Relaxed point defects in CsK2Au3Sb2 (R-3m)

Each is one defect in a periodic cell, named by the atoms that it adds and removes. Nearby atoms may have rearranged, and its site needn't be the most stable one. Unless it was free, the lattice is the bulk crystal's, which may come from another functional.

One interstitial N atom (Au18Cs6K12NSb12, charge -3), relaxed in r2SCAN+rVV10:
49
Lattice="-3.1471 -9.085 7.2478 -9.4414 1.817 7.2478 -9.4414 -1.817 -7.2478" pbc="T T T"
Au -9.402 -3.648 -3.665
Au -8.017 -1.12 -3.744
Au -11.055 -0.903 -3.59
Au -10.778 -6.119 -3.295
K -12.665 -3.618 -1.883
K -6.346 -3.631 -1.922
Sb -12.619 -7.375 -1.678
Sb -9.525 -1.841 -1.578
Sb -15.981 -1.985 -1.47
Cs -15.736 -5.448 0.006
Cs -9.43 -5.434 0.038
N -17.304 -2.732 0.003
Cs -18.864 -0.026 -0.001
Cs -6.286 -0.031 -0.022
Sb -6.195 -3.62 1.584
Sb -9.49 -9.112 1.707
Sb -12.604 -3.674 1.699
K -12.591 -7.305 1.84
K -15.645 -1.78 1.916
K -9.375 -1.844 1.925
K -3.047 -1.846 1.898
Au -4.938 0.666 3.321
Au -7.877 -9.98 3.646
Au -9.432 -7.28 3.628
Au -15.735 -7.176 3.602
Au -14.292 -4.568 3.579
Au -10.992 -4.578 3.61
Au -4.667 -4.556 3.6
Au -17.302 -4.52 3.581
Au -12.579 -1.83 3.628
Au -7.702 -4.351 3.743
Au -6.315 -1.818 3.674
Au -10.874 0.912 3.675
Au -7.858 0.866 3.673
K -12.591 -7.284 5.318
K -9.513 -1.871 5.336
K -18.85 -7.334 5.356
K -6.274 -7.259 5.415
Sb -9.37 -5.443 5.544
Sb -12.559 0.014 5.556
Sb -15.76 -5.443 5.676
Cs -15.772 -9.085 7.188
Cs -12.534 -3.656 7.317
Sb -9.179 -1.664 8.724
Sb -12.551 -7.3 8.827
Sb -6.246 -7.179 8.925
K -9.455 -5.401 9.148
K -15.715 -5.452 9.188
Au -12.571 -5.575 10.909

One interstitial N atom (Au18Cs6K12NSb12, charge -1), loosely relaxed in r2SCAN+rVV10:
49
Lattice="-3.1471 -9.085 7.2478 -9.4414 1.817 7.2478 -9.4414 -1.817 -7.2478" pbc="T T T"
Cs -9.457 -1.83 -7.126
Au -9.629 -3.874 -3.553
Au -11.247 -0.928 -3.546
K -12.768 -3.743 -1.878
K -6.492 -3.443 -1.817
Sb -15.781 -1.81 -1.66
Sb -12.612 -7.316 -1.63
Sb -9.882 -2.096 -1.634
N -8.102 -1.11 -1.536
Cs -9.468 -5.501 0.025
Sb -9.369 -9.062 1.592
Sb -12.622 -3.636 1.642
Sb -6.273 -3.644 1.673
K -9.366 -1.787 1.751
K -3.158 -1.814 1.876
K -12.582 -7.304 1.964
K -15.799 -1.811 1.962
Au -9.378 -7.161 3.492
Au -15.741 -7.24 3.637
Au -17.353 -4.558 3.605
Au -4.737 -4.596 3.636
Au -14.186 -4.534 3.61
Au -11.035 -4.538 3.586
Au -7.861 -4.546 3.621
Au -12.594 -1.813 3.589
Au -6.329 -1.822 3.627
Au -11.001 0.909 3.631
Au -10.68 -9.826 3.767
K -18.89 -7.256 5.319
K -6.326 -7.285 5.344
K -9.454 -1.821 5.301
K -12.505 -7.577 5.424
Sb -15.756 -5.412 5.577
Sb -9.471 -5.445 5.552
Sb -12.573 -0.016 5.577
Cs -12.629 -3.664 7.129
Cs -15.796 -9.079 7.233
Cs -9.311 -9.021 7.306
Cs -6.337 -3.639 7.27
Sb -9.501 -1.939 8.835
Sb -12.613 -7.266 8.896
Sb -6.355 -7.198 8.884
K -9.497 -5.493 9.082
K -15.707 -5.442 9.09
Au -17.165 -8.188 10.747
Au -7.948 -8.16 10.841
Au -11.104 -2.82 10.809
Au -11.052 -8.166 10.872
Au -12.608 -5.463 10.866

One interstitial N atom (Au18Cs6K12NSb12, charge +1), relaxed in r2SCAN+rVV10:
49
Lattice="-3.1471 -9.085 7.2478 -9.4414 1.817 7.2478 -9.4414 -1.817 -7.2478" pbc="T T T"
Au -9.324 -3.555 -3.788
Au -7.864 -0.962 -3.702
Au -10.998 -0.931 -3.626
Au -10.47 -5.98 -3.1
K -6.293 -3.647 -1.861
K -12.68 -3.487 -1.866
Sb -12.424 -7.16 -1.817
Sb -9.418 -1.851 -1.689
Sb -16.014 -1.954 -1.356
Cs -6.345 -0.047 -0.171
Cs -15.657 -5.577 0.003
Cs -12.577 -0.004 0.013
Cs -9.372 -5.421 0.19
Sb -9.426 -9.096 1.632
Sb -12.548 -3.658 1.684
Sb -6.312 -3.567 1.722
K -12.614 -7.305 1.847
K -3.059 -1.946 1.904
K -9.439 -1.788 1.873
K -15.586 -1.795 1.968
Au -5.32 0.668 3.118
Au -17.216 -4.505 3.482
Au -7.832 -9.948 3.613
Au -15.743 -7.265 3.645
Au -9.451 -7.327 3.637
Au -11.002 -4.634 3.62
Au -14.184 -4.545 3.585
Au -4.736 -4.52 3.643
Au -12.575 -1.833 3.637
Au -7.849 -4.52 3.708
Au -10.971 0.905 3.689
Au -6.355 -1.841 3.794
Au -8 0.881 3.78
K -18.829 -7.377 5.35
K -9.54 -1.942 5.273
K -12.607 -7.284 5.359
K -6.248 -7.251 5.416
Sb -9.436 -5.521 5.599
Sb -15.755 -5.424 5.571
Sb -12.599 -0.001 5.584
Cs -3.185 -9.034 7.244
Cs -12.59 -3.637 7.227
N -7.685 -1.256 7.226
Sb -9.162 -1.668 8.613
Sb -12.588 -7.272 8.923
Sb -6.447 -7.363 9.078
K -9.498 -5.307 9.126
K -15.729 -5.432 9.151
Au -12.584 -5.431 10.852

One interstitial N atom (Au18Cs6K12NSb12, charge +3), loosely relaxed in r2SCAN+rVV10:
49
Lattice="-3.1471 -9.085 7.2478 -9.4414 1.817 7.2478 -9.4414 -1.817 -7.2478" pbc="T T T"
Au -9.662 -3.152 -3.963
Au -11.216 -0.931 -3.61
Au -7.604 -0.9 -3.577
Au -10.617 -6.152 -3.424
K -12.823 -3.718 -1.892
K -6.376 -3.638 -1.889
Sb -15.779 -1.809 -1.659
N -8.07 -1.427 -1.667
Sb -9.954 -1.958 -1.491
Cs -15.767 -5.454 0.054
Cs -9.449 -5.538 0.068
Sb -9.482 -9.061 1.593
Sb -12.615 -3.716 1.632
Sb -6.468 -3.577 1.635
K -12.618 -7.306 1.828
Sb -18.648 -3.43 1.776
K -3.25 -1.875 1.846
K -15.562 -1.75 1.904
K -9.552 -1.887 1.97
Au -7.87 0.808 3.548
Au -7.803 -9.853 3.597
Au -17.132 -4.631 3.6
Au -14.142 -4.602 3.637
Au -11.089 -4.588 3.649
Au -7.983 -4.577 3.609
Au -12.564 -1.909 3.623
Au -6.429 -1.744 3.569
Au -11.082 0.883 3.587
Au -15.664 -7.368 3.731
Au -9.391 -7.329 3.685
Au -5.086 -4.371 3.773
Sb -3.135 -5.461 5.085
K -12.505 -7.433 5.312
K -18.834 -7.282 5.334
K -6.32 -7.274 5.383
K -9.483 -1.839 5.416
Sb -12.627 -0.061 5.525
Sb -15.667 -5.525 5.642
Sb -9.503 -5.469 5.59
Cs -15.873 -9.054 7.341
Cs -9.371 -9.039 7.289
Cs -12.608 -3.644 7.281
Sb -12.617 -7.457 8.818
Sb -6.358 -7.224 8.885
K -15.687 -5.419 9.167
K -9.502 -5.408 9.163
Au -7.942 -8.166 10.846
Au -12.545 -5.808 10.915
Cs -12.623 -7.207 14.384

One interstitial N atom (Au18Cs6K12NSb12, charge -2, atomic moments summing to 0.5 μB), relaxed in r2SCAN+rVV10:
49
Lattice="-3.1471 -9.085 7.2478 -9.4414 1.817 7.2478 -9.4414 -1.817 -7.2478" pbc="T T T"
Au -9.405 -3.653 -3.675
Au -7.949 -1.025 -3.683
Au -11.017 -0.921 -3.62
Au -10.756 -6.191 -3.369
K -12.649 -3.609 -1.889
K -6.317 -3.639 -1.906
Sb -12.598 -7.324 -1.685
Sb -9.475 -1.842 -1.621
Sb -15.962 -1.959 -1.468
Cs -9.418 -5.451 0.015
Cs -15.73 -5.441 0.002
N -17.3 -2.734 0.004
Cs -18.87 -0.027 0.005
Cs -6.303 -0.018 -0.004
Sb -6.245 -3.628 1.626
Sb -9.474 -9.098 1.689
Sb -12.585 -3.664 1.69
K -12.606 -7.301 1.848
K -3.072 -1.858 1.898
K -15.647 -1.782 1.933
K -9.403 -1.836 1.912
Au -4.96 0.723 3.38
Au -7.876 -9.968 3.645
Au -9.433 -7.277 3.627
Au -15.73 -7.199 3.6
Au -14.225 -4.55 3.611
Au -10.991 -4.585 3.614
Au -17.293 -4.538 3.576
Au -4.706 -4.543 3.631
Au -12.58 -1.828 3.629
Au -10.934 0.898 3.647
Au -7.769 -4.451 3.687
Au -6.31 -1.818 3.681
Au -7.867 0.884 3.68
K -12.582 -7.28 5.334
K -9.508 -1.871 5.319
K -18.852 -7.341 5.353
K -6.262 -7.255 5.411
Sb -9.388 -5.458 5.568
Sb -15.73 -5.444 5.644
Sb -12.577 0.011 5.566
Cs -15.762 -9.098 7.191
Cs -12.545 -3.636 7.313
Sb -9.195 -1.692 8.721
Sb -12.575 -7.293 8.862
Sb -6.269 -7.23 8.939
K -9.455 -5.398 9.15
K -15.729 -5.46 9.174
Au -12.575 -5.536 10.903

One interstitial N atom (Au18Cs6K12NSb12, atomic moments summing to 0.6 μB), loosely relaxed in r2SCAN+rVV10:
49
Lattice="-3.1471 -9.085 7.2478 -9.4414 1.817 7.2478 -9.4414 -1.817 -7.2478" pbc="T T T"
Cs -9.442 -1.82 -7.235
Au -9.735 -3.655 -3.721
Au -11.128 -1.162 -3.707
K -12.817 -3.763 -1.89
K -6.433 -3.477 -1.838
Sb -12.608 -7.31 -1.665
Sb -15.774 -1.805 -1.672
N -8.143 -1.134 -1.605
Sb -9.902 -2.112 -1.532
Cs -15.766 -5.46 0.038
Cs -9.467 -5.537 0.043
Sb -9.398 -9.058 1.604
Sb -12.612 -3.651 1.661
Sb -6.315 -3.646 1.671
K -3.235 -1.872 1.821
K -12.576 -7.286 1.919
K -15.77 -1.822 1.929
K -9.423 -1.808 1.868
Au -9.372 -7.185 3.546
Au -17.324 -9.976 3.639
Au -7.872 -4.551 3.635
Au -4.742 -4.602 3.605
Au -17.345 -4.536 3.639
Au -14.183 -4.545 3.628
Au -11.038 -4.546 3.624
Au -12.601 -1.82 3.601
Au -6.356 -1.812 3.614
Au -10.725 -9.852 3.716
Au -15.731 -7.253 3.656
K -18.888 -7.259 5.328
K -9.458 -1.813 5.339
K -12.534 -7.498 5.374
K -6.31 -7.27 5.357
Sb -15.756 -5.423 5.594
Sb -9.459 -5.444 5.583
Sb -12.576 -0.002 5.561
Cs -12.623 -3.655 7.159
Cs -15.816 -9.064 7.268
Cs -9.312 -9.001 7.354
Sb -12.597 -7.276 8.878
Sb -6.284 -7.223 8.935
Sb -9.461 -1.874 8.889
K -9.471 -5.478 9.126
K -15.7 -5.439 9.107
Au -17.191 -8.154 10.774
Au -14.162 -8.17 10.844
Au -12.595 -5.464 10.841
Au -11.059 -2.771 10.848
Au -11.044 -8.165 10.861

One interstitial N atom (Au18Cs6K12NSb12, charge +2, atomic moments summing to 0.6 μB), relaxed in r2SCAN+rVV10:
49
Lattice="-3.1471 -9.085 7.2478 -9.4414 1.817 7.2478 -9.4414 -1.817 -7.2478" pbc="T T T"
Au -9.375 -3.486 -3.834
Au -7.864 -0.946 -3.711
Au -10.431 -5.972 -3.1
K -6.294 -3.647 -1.864
K -12.666 -3.495 -1.862
Sb -12.401 -7.155 -1.845
Sb -9.419 -1.854 -1.705
Sb -16.055 -1.987 -1.404
Cs -6.348 -0.049 -0.19
Cs -15.636 -5.604 0.018
N -17.126 -3.006 0.019
Cs -12.576 -0.008 0.024
Cs -9.371 -5.423 0.203
Sb -9.416 -9.09 1.633
Sb -12.545 -3.656 1.682
Sb -6.319 -3.579 1.72
K -12.599 -7.299 1.835
K -3.078 -1.936 1.898
K -9.434 -1.796 1.876
K -15.536 -1.758 1.991
Au -5.354 0.617 3.112
Au -17.186 -4.563 3.447
Au -14.157 -9.974 3.643
Au -7.818 -9.939 3.611
Au -9.442 -7.316 3.635
Au -14.183 -4.558 3.571
Au -11.008 -4.636 3.624
Au -4.732 -4.549 3.622
Au -12.57 -1.831 3.635
Au -15.72 -7.291 3.676
Au -7.851 -4.533 3.712
Au -10.979 0.911 3.692
Au -6.315 -1.932 3.839
Au -8.033 0.931 3.821
K -18.826 -7.377 5.349
K -12.596 -7.265 5.349
K -9.585 -1.958 5.271
K -6.262 -7.261 5.424
Sb -9.439 -5.515 5.605
Sb -15.761 -5.415 5.566
Sb -12.598 -0.003 5.585
Cs -3.199 -9.001 7.242
Cs -12.599 -3.637 7.213
Sb -9.128 -1.641 8.657
Sb -12.567 -7.294 8.931
Sb -6.481 -7.374 9.101
K -9.498 -5.321 9.126
K -15.734 -5.445 9.152
Au -12.614 -5.405 10.809
